Relaxed structures: amorphous Zr oxynitride with 50% N

A learned potential made each cell by melting and quenching, and DFT then relaxed it at 0 K.

A cell of the glass, with its volume free (N32O32Zr40), relaxed in r2SCAN+rVV10:
104
Lattice="11.2448 0 0 0 11.2448 0 0 0 11.2448" pbc="T T T"
O 0.623 0.803 0.041
O 2.573 8.076 0.05
O 4.985 8.704 0.129
Zr 6.951 5.774 0.174
O 8.781 4.737 0.551
Zr 6.923 9.168 0.607
O 2.815 3.061 0.844
Zr 8.089 2.761 0.868
O 2.312 5.762 0.979
O 8.922 9.898 1.226
N 10.823 7.164 1.346
O 5.857 1.643 1.414
Zr 4.006 7.202 1.391
Zr 1.958 1.226 1.464
O 6.527 4.193 1.458
N 1.628 10.282 1.535
Zr 10.986 9.243 1.564
N 6.338 7.241 2.01
N 8.92 1.729 2.392
O 6.527 10.188 2.37
Zr 2.379 4.28 2.461
Zr 8.561 10.93 2.925
N 0.953 2.483 2.964
Zr 5.952 5.306 3.026
N 3.317 0.66 3.115
N 3.984 5.623 3.052
N 3.989 8.461 3.199
Zr 5.042 1.785 3.255
Zr 10.969 6.442 3.273
Zr 2.522 9.976 3.337
N 1.026 8.257 3.388
O 10.369 10.236 3.38
Zr 6.081 8.631 3.63
N 9.628 4.779 3.675
Zr 10.194 2.778 3.766
O 3.457 3.085 3.83
O 1.417 5.49 3.83
N 5.944 3.634 4.285
Zr 2.754 7.115 4.34
O 7.927 9.494 4.35
O 6.553 6.591 4.6
Zr 1.959 1.682 4.778
O 5.882 0.945 4.913
O 1.363 10.912 4.888
O 8.691 1.689 5.023
N 10.072 7.324 5.026
Zr 8.441 5.868 5.055
Zr 0.088 9.13 5.097
Zr 4.17 4.238 5.525
N 0.043 2.257 5.728
Zr 7.047 2.73 5.768
N 2.232 8.571 5.75
N 5.671 9.087 5.825
N 3.836 6.26 6.075
O 8.171 4.349 6.235
N 2.663 3.094 6.284
Zr 8.275 9.356 6.356
N 10.052 10.444 6.373
Zr 5.358 11.009 6.509
Zr 5.734 7.218 6.56
N 3.402 0.448 6.65
Zr 9.725 1.207 6.727
N 8.04 7.19 6.799
N 0.797 5.656 6.887
O 7.396 11.12 6.915
N 5.322 3.36 7.041
Zr 0.846 3.648 7.186
Zr 10.448 6.823 7.151
Zr 2.141 10.14 7.198
Zr 2.265 7.018 7.431
N 0.303 8.437 7.429
O 7.813 2.166 7.737
Zr 3.664 2.142 7.912
O 10.404 3.273 8.349
O 5.42 0.704 8.528
N 5.827 7.469 8.537
N 3.017 8.988 8.631
N 8.419 9.377 8.679
Zr 6.535 3.405 8.812
Zr 10.484 9.789 8.801
O 1.084 11.034 8.8
N 9.73 0.546 8.851
N 1.87 2.786 8.913
Zr 7.858 7.329 8.89
Zr 7.663 0.224 8.964
O 9.884 6.517 9.126
N 2.805 6.109 9.224
N 7.449 5.084 9.483
Zr 11.224 1.732 9.689
Zr 4.212 7.644 9.724
O 4.647 2.935 9.76
Zr 9.786 4.548 10.001
O 7.161 2.047 10.314
Zr 2.499 4.327 10.302
N 0.504 4.824 10.501
N 0.131 9.055 10.596
Zr 1.976 10.029 10.597
O 6.597 10.796 10.657
Zr 5.194 1.126 10.801
O 9.752 2.609 10.844
O 3.359 0.41 11.03
Zr 0.788 6.874 11.003
O 7.803 7.576 10.973
O 4.886 6.014 11.155

A cell of the glass, with its volume free (N32O32Zr40), relaxed in r2SCAN+rVV10:
104
Lattice="11.0802 0 0 0 11.0802 0 0 0 11.0802" pbc="T T T"
Zr 7.218 3.181 0.131
N 10.413 8.083 0.223
Zr 1.408 7.705 0.288
Zr 5.289 7.878 0.379
Zr 4.305 4.359 0.56
N 6.901 1.151 0.687
O 1.238 9.829 0.691
Zr 4.805 1.034 0.779
O 9.101 10.836 0.797
O 8.921 2.875 1.331
O 0.992 3.984 1.347
O 8.448 5.85 1.444
O 4.119 6.196 1.419
O 6.199 4.257 1.472
O 1.163 1.141 1.557
Zr 10.362 9.556 1.672
Zr 10.08 4.485 1.964
N 3.845 3.03 2.081
O 1.489 6.863 2.07
Zr 8.269 1.145 2.28
N 6.151 8.039 2.293
Zr 2.281 10.551 2.316
O 4.308 0.073 2.539
O 3.435 8.766 2.563
Zr 1.807 2.729 2.793
Zr 7.723 6.987 2.992
N 9.276 8.436 2.984
Zr 3.208 6.793 3.229
N 0.768 9.568 3.281
O 6.948 10.773 3.444
Zr 5.567 3.709 3.483
O 10.38 5.874 3.482
Zr 5.225 9.487 3.484
N 10.706 3.221 3.672
N 9.608 0.404 3.758
N 7.367 2.413 3.788
O 2.062 0.95 4.03
O 6.863 5.359 4.001
Zr 11.067 7.724 4.234
O 2.123 4.018 4.402
O 4.416 5.168 4.465
Zr 8.471 9.696 4.456
O 4.518 7.812 4.699
N 1.859 7.035 4.801
Zr 0.402 10.98 4.783
Zr 9.36 2.225 4.995
Zr 0.298 4.797 4.98
N 7.452 7.9 5.03
Zr 6.415 1.186 5.142
N 4.731 2.393 5.106
Zr 5.972 6.435 5.535
O 10.27 9.26 5.486
N 4.957 10.442 5.472
Zr 3.413 0.764 6.034
Zr 3.425 4.143 6.133
N 10.294 6.562 6.104
Zr 3.008 8.354 6.081
N 1.958 10.156 6.088
O 7.613 10.647 6.171
O 10.172 3.647 6.273
N 10.541 0.992 6.379
N 7.717 2.224 6.755
O 1.498 4.844 6.821
N 7.244 5.588 7.004
Zr 8.635 7.699 7.05
N 2.431 2.334 7.063
N 4.315 5.985 7.125
Zr 5.888 9.95 7.343
N 1.668 7.769 7.62
Zr 0.587 9.539 7.644
Zr 0.432 2.448 7.7
Zr 8.691 4.325 7.678
O 6.767 8.209 7.703
Zr 9.03 0.188 7.777
O 4.842 3.431 7.765
Zr 0.292 6.175 7.828
O 4.144 8.819 7.9
N 4.563 0.605 8.023
N 9.59 9.318 8.053
Zr 6.372 1.996 8.369
Zr 5.768 5.156 8.411
O 10.713 4.215 8.632
O 9.285 6.4 8.669
N 7.195 0.1 8.859
Zr 3.218 6.889 8.926
O 10.327 1.102 9.084
Zr 3.391 2.351 9.111
N 1.54 10.379 9.149
N 7.473 3.749 9.203
N 1.354 2.468 9.607
Zr 3.582 10.127 9.567
N 1.36 6.311 9.793
O 3.1 4.383 9.954
O 5.226 6.245 10.023
N 5.232 2.753 10.411
Zr 0.912 4.346 10.376
Zr 0.921 0.667 10.509
N 3.321 8.199 10.496
N 3.144 0.807 10.662
Zr 9.033 6.831 10.738
Zr 7.329 10.323 10.709
O 7.365 8.161 10.797
N 5.311 10.04 10.992
O 10.196 5.066 11.052

A cell of the glass, with its volume free (N32O32Zr40), relaxed in r2SCAN+rVV10:
104
Lattice="11.1916 0 0 0 11.1916 0 0 0 11.1916" pbc="T T T"
Zr 4.433 2.073 0.186
N 1.281 11.189 0.203
Zr 9.403 1.761 0.621
N 6.808 6.388 0.634
N 2.348 2.743 0.651
N 3.467 5.642 1.062
O 4 8.865 1.144
N 3.846 0.374 1.338
Zr 10.835 10.191 1.288
O 8.826 11.017 1.261
N 10.859 4.484 1.652
Zr 5.395 5.103 1.748
Zr 2.685 7.471 1.743
N 0.802 8.437 1.737
O 9.035 8.413 1.665
Zr 1.922 4.276 2.047
Zr 10.563 6.755 2.042
Zr 1.933 1.143 2.058
N 10.965 1.11 2.06
N 8.25 2.617 2.17
O 5.144 2.824 2.314
O 6.312 10.696 2.429
O 1.362 6.114 2.828
Zr 4.22 10.083 2.808
Zr 6.802 1.452 2.942
Zr 8.082 9.751 2.933
Zr 9.448 4.063 3.161
N 9.249 6.121 3.446
N 2.126 2.792 3.474
O 6.355 5.406 3.526
O 10.353 9.931 3.451
O 3.614 4.964 3.625
N 2.307 10.795 3.554
N 3.155 8.117 3.658
Zr 1.092 9.094 3.908
Zr 10.248 0.937 3.992
O 7.001 8.49 4.138
N 8.201 0.278 4.26
Zr 4.153 3.088 4.327
N 10.343 2.946 4.565
Zr 7.593 6.519 4.572
O 6.058 2.063 4.717
Zr 2.447 6.283 4.762
O 4.661 10.444 4.777
O 0.539 7.316 4.868
Zr 1.078 2.851 5.326
O 0.556 0.841 5.356
O 8.025 4.638 5.641
Zr 2.62 11.021 5.655
N 3.105 1.872 5.831
N 1.431 4.86 5.84
Zr 5.152 8.765 5.84
N 1.109 9.598 5.964
N 4.826 3.997 6.136
Zr 7.794 0.086 6.275
Zr 6.807 3.177 6.294
O 3.723 7.076 6.427
O 9.107 7.15 6.403
N 6.435 7.098 6.546
Zr 11.103 8.176 6.613
O 9.173 10.026 7.048
N 6.458 9.907 7.055
N 3.736 9.713 7.177
N 8.267 1.867 7.271
Zr 5.127 5.689 7.334
Zr 8.627 5.416 7.534
Zr 3.74 2.73 7.55
O 5.569 1.675 7.696
Zr 7.83 8.331 7.743
O 1.212 2.792 7.821
Zr 1.133 4.927 7.842
O 1.266 7.188 7.908
N 6.766 4.288 8.143
O 3.212 4.729 8.062
N 10.26 4.511 8.339
Zr 10.239 2.271 8.425
Zr 3.274 8.1 8.43
O 10.207 8.291 8.504
Zr 4.991 10.803 8.507
O 0.061 0.487 8.607
N 7.92 6.647 9.098
Zr 9.705 10.436 9.135
Zr 7.184 2.153 9.244
O 4.471 6.488 9.191
N 3.272 0.432 9.422
O 3.405 2.903 9.642
O 4.604 9.222 9.64
O 7.885 9.304 9.598
N 8.821 1.016 9.78
Zr 0.286 7.6 9.936
Zr 1.566 1.598 10.031
N 1.266 5.48 10.097
O 2.113 8.502 10.111
Zr 6.917 5.092 10.228
O 5.881 1.04 10.276
Zr 3.386 4.907 10.254
N 10.876 2.568 10.401
O 8.274 3.568 10.515
O 10.489 9.387 10.647
Zr 10.66 4.626 10.711
N 5.325 4.03 11.043
Zr 8.192 7.75 11.006
Zr 3.111 10.235 10.957
N 10.019 6.632 11.122

A cell of the glass, with its volume free (N32O32Zr40), relaxed in r2SCAN+rVV10:
104
Lattice="11.0497 0 0 0 11.0497 0 0 0 11.0497" pbc="T T T"
Zr 6.193 1.838 0.027
Zr 9.436 10.99 0
N 1.974 4.299 0.218
N 7.275 3.726 0.312
Zr 8.902 7.735 0.323
N 7.732 9.587 0.35
Zr 6.398 5.487 0.544
N 10.93 6.693 0.511
N 10.408 9.361 0.744
Zr 0.811 2.617 0.823
O 4.448 2.876 0.778
O 1.743 8.814 0.891
O 7.991 1.172 1.106
O 9.906 3.368 1.181
O 5.455 0.535 1.533
O 10.774 0.873 1.643
N 7.968 6.513 1.679
Zr 3.684 8.819 1.669
Zr 3.428 4.874 1.845
Zr 3.675 1.559 2.234
N 2.912 6.852 2.194
Zr 0.77 10.226 2.189
Zr 0.732 7.049 2.347
Zr 6.869 10.311 2.265
N 2.144 2.957 2.388
Zr 9.113 4.933 2.406
N 5.496 5.312 2.512
N 2.801 10.751 2.475
N 5.561 8.723 2.639
Zr 9.079 1.567 2.827
O 8.933 10.446 2.815
O 0.084 5.192 3.113
O 8.115 3.282 3.183
Zr 6.689 7.047 3.401
O 10.271 7.804 3.58
O 1.897 8.634 3.634
O 4.755 2.477 3.709
O 7.166 0.721 3.89
Zr 1.238 3.538 4.109
N 3.09 4.982 4.134
N 8.273 5.56 4.22
O 0.217 10.595 4.158
N 10.3 2.455 4.395
Zr 3.324 7.137 4.394
Zr 5.127 4.527 4.47
Zr 9.408 9.499 4.548
N 1.889 1.569 4.831
N 7.569 8.487 4.775
Zr 2.502 10.45 4.798
Zr 5.871 1.552 5.135
N 5.36 6.602 5.122
Zr 8.676 3.69 5.268
Zr 9.379 6.704 5.489
O 3.733 8.937 5.543
N 6.677 3.441 5.651
Zr 10.947 0.938 5.759
O 4.19 0.519 5.856
O 1.426 3.945 6.129
O 2.261 6.908 6.199
O 10.39 8.348 6.208
N 9.31 10.753 6.262
N 4.151 3.575 6.437
Zr 6.297 8.066 6.424
Zr 2.75 2.08 6.584
N 9.82 5.04 6.56
N 1.59 10.365 6.645
O 9.374 2.366 7.017
Zr 2.917 5.148 7.081
N 8.006 7.168 7.087
N 6.272 1.378 7.253
Zr 2.533 8.687 7.348
O 0.776 1.756 7.486
Zr 10.963 3.703 7.63
Zr 8.117 0.793 7.729
Zr 5.879 3.631 7.675
Zr 9.327 9.073 7.767
Zr 4.886 11.024 8.023
O 4.729 5.569 8.129
N 4.683 8.765 8.099
N 7.33 9.8 8.066
O 3.243 1.177 8.415
N 1.957 4.086 8.581
O 7.602 4.218 8.624
Zr 8.588 5.965 8.609
Zr 1.17 0.503 9.096
N 2.12 7.057 9.101
N 10.405 10.274 9.21
O 9.918 7.584 9.268
O 2.047 9.73 9.267
O 5.223 2.783 9.404
N 10.207 4.608 9.374
Zr 4.126 6.99 9.517
O 7.962 1.458 9.671
O 5.551 0.053 9.905
Zr 6.407 9.115 9.91
Zr 3.226 3.023 9.984
Zr 0.95 5.509 10.069
N 7.266 7.012 10.067
O 10.557 1.74 10.178
Zr 0.587 8.623 10.224
Zr 8.962 3.174 10.316
N 2.112 1.469 10.768
O 4.429 5.553 10.948
O 4.634 8.446 10.925

A cell of the glass, with its volume free (N32O32Zr40), relaxed in r2SCAN+rVV10:
104
Lattice="11.0558 0 0 0 11.0558 0 0 0 11.0558" pbc="T T T"
N 10.346 6.895 0.022
O 6.626 1.966 0.137
O 1.086 0.681 0.26
Zr 5.511 8.135 0.26
O 0.656 3.457 0.388
N 3.885 4.003 0.431
Zr 8.614 9.676 0.568
N 7.413 4.813 0.718
O 1.567 5.825 0.867
N 7.456 7.919 1.065
O 6.587 10.552 1.072
Zr 2.191 10.22 1.234
Zr 10.883 1.813 1.388
N 4.548 6.553 1.377
O 4.14 9.203 1.537
O 8.986 2.789 1.576
Zr 5.541 4.662 1.606
O 9.273 0.202 1.789
Zr 7.441 1.242 1.949
Zr 2.177 4.13 1.97
Zr 0.041 7.073 1.957
O 1.598 8.46 2.152
N 9.74 8.653 2.211
O 3.379 0.491 2.319
O 6.448 3.011 2.571
O 0.851 0.183 2.751
Zr 8.442 4.412 2.817
Zr 3.328 7.451 2.896
N 0.869 2.924 3.016
N 10.035 5.723 3.146
Zr 7.903 7.684 3.099
Zr 4.833 10.388 3.246
N 3.763 3.333 3.349
N 7.015 5.824 3.35
N 2.028 5.723 3.489
N 6.566 0.488 3.605
Zr 10.317 10.166 3.562
Zr 2.389 1.554 3.805
O 6.358 8.844 4.024
N 3.582 9.052 4.251
Zr 5.726 2.327 4.395
O 4.55 6.505 4.446
Zr 0.414 4.956 4.634
O 8.84 8.827 4.636
N 9.233 0.465 4.695
N 7.976 3.57 4.697
Zr 3.656 4.694 4.846
N 4.178 0.917 4.897
O 0.27 9.297 5.127
Zr 7.518 10.321 5.275
Zr 6.938 5.405 5.422
O 1.368 1.236 5.574
Zr 8.964 2.149 5.748
Zr 4.7 8.175 5.684
N 5.412 3.922 5.874
O 8.776 6.418 5.907
O 6.799 1.354 6.048
N 2.079 4.176 6.009
O 10.425 3.619 6.059
O 0.305 6.284 6.197
Zr 9.953 8.129 6.357
Zr 1.17 10.475 6.585
O 6.014 6.853 6.74
N 5.802 9.76 6.654
Zr 4.611 0.371 6.872
O 3.248 7.452 7.027
Zr 1.076 2.662 7.156
N 8.692 9.675 7.167
O 7.539 4.816 7.429
Zr 6.622 2.883 7.517
Zr 9.578 5.204 7.525
Zr 2.079 5.793 7.556
O 0.549 8.813 7.652
N 2.941 10.474 7.685
N 8.542 2.178 7.937
N 0.292 0.664 8.006
O 0.467 4.45 8.288
O 9.829 7.08 8.306
Zr 7.067 9.059 8.301
N 5.371 1.526 8.485
Zr 5.696 5.868 8.498
N 2.45 2.367 8.593
N 3.703 4.902 8.696
Zr 9.334 0.421 8.811
Zr 3.254 8.667 8.854
O 6.199 3.94 9.34
Zr 1.956 0.565 9.446
N 1.624 6.664 9.379
N 7.012 7.267 9.44
Zr 4.126 2.99 9.623
Zr 0.16 8.248 9.584
O 5.049 9.576 9.617
N 9.292 4.74 9.675
N 4.497 7.199 9.737
N 7.611 10.459 9.677
O 10.087 9.804 10.229
Zr 5.744 0.346 10.271
Zr 0.221 5.071 10.28
N 1.982 9.407 10.28
Zr 8.178 3.19 10.443
O 9.57 1.632 10.466
O 3.748 0.919 10.558
Zr 3.255 5.895 10.61
Zr 8.317 6.374 10.711

A cell of the glass, with its volume free (N32O32Zr40), relaxed in r2SCAN+rVV10:
104
Lattice="11.1087 0 0 0 11.1087 0 0 0 11.1087" pbc="T T T"
O 1.647 2.752 0.024
Zr 9.617 9.72 0.028
N 6.719 1.13 0.113
Zr 6.611 7.721 0.403
O 7.777 3.589 0.629
Zr 3.818 5.491 0.654
N 6.075 5.724 0.9
N 5.701 9.729 0.872
N 0.268 10.356 0.935
Zr 5.784 2.953 0.973
N 4.087 1.514 1.092
O 9.91 2.253 1.112
O 8.588 8.13 1.095
O 2.757 9.269 1.122
O 8.76 10.988 1.379
Zr 0.307 3.658 1.458
N 0.255 7.353 1.629
Zr 6.827 0.039 2.002
O 2.118 4.506 2.036
N 4.604 3.935 2.44
Zr 1.163 9.023 2.407
Zr 4.363 8.963 2.368
Zr 10.464 0.608 2.502
Zr 9.589 6.816 2.468
N 3.684 6.851 2.485
Zr 3.08 2.46 2.556
Zr 8.522 3.433 2.585
N 10.121 4.719 2.745
N 6.292 7.9 2.689
O 6.724 2.03 2.81
N 0.969 1.908 3.017
Zr 5.687 5.976 2.984
O 5.454 10.342 3.535
N 7.271 4.69 3.659
Zr 2.568 5.594 3.719
O 2.818 9.778 3.676
N 0.018 10.133 3.8
O 8.05 10.485 3.801
N 9.422 1.981 3.898
O 3.955 1.842 4.276
Zr 5.71 3.204 4.347
N 8.971 7.596 4.33
Zr 7.084 8.682 4.422
O 4.395 5.123 4.631
O 1.227 6.682 4.667
Zr 11.077 3.021 4.809
O 1.929 3.875 4.905
Zr 1.634 11.094 4.853
Zr 8.36 0.82 5.214
Zr 5.01 0.058 5.365
Zr 8.008 5.668 5.446
N 6.413 1.536 5.53
N 6.277 6.964 5.598
Zr 10.314 8.98 5.58
O 9.938 4.617 5.747
N 0.617 1.492 6.014
N 6.624 4.187 6.141
O 1.164 9.691 6.247
N 6.326 9.815 6.187
N 3.194 0.398 6.423
Zr 2.491 2.563 6.613
Zr 4.872 5.269 6.618
Zr 0.776 5.893 6.562
N 9.395 10.623 6.571
O 8.758 2.113 6.904
N 10.709 7.529 6.882
O 4.45 3.211 7.022
O 0.791 3.849 7.185
O 2.789 5.941 7.181
Zr 6.468 2.539 7.435
Zr 6.037 8.05 7.414
O 8.273 5.662 7.54
O 8.095 8.395 7.556
O 4.017 8.616 7.649
Zr 2.566 10.04 7.738
Zr 9.389 3.919 7.806
Zr 10.567 0.824 7.953
Zr 7.814 10.372 8.028
O 6.344 0.692 8.395
N 5.394 6.196 8.366
Zr 9.419 7.097 8.45
O 2.341 2.568 8.595
N 10.82 5.556 8.691
O 0.934 10.928 8.816
N 7.632 3.424 9.027
Zr 3.382 7.003 9.028
N 10.34 2.573 9.176
O 6.479 9.24 9.334
Zr 0.912 3.924 9.369
N 9.115 11.096 9.521
N 1.925 8.412 9.566
N 3.507 0.034 9.665
Zr 6.552 5.1 9.804
O 7.724 6.732 10.025
O 10.264 8.15 9.996
N 2.322 5.614 10.222
Zr 5.512 10.836 10.226
Zr 3.375 2.142 10.328
N 4.769 3.775 10.437
Zr 8.598 2.047 10.48
Zr 0.61 6.794 10.644
Zr 1.909 10.14 10.61
O 4.501 7.237 10.744
O 10.984 4.89 11.102
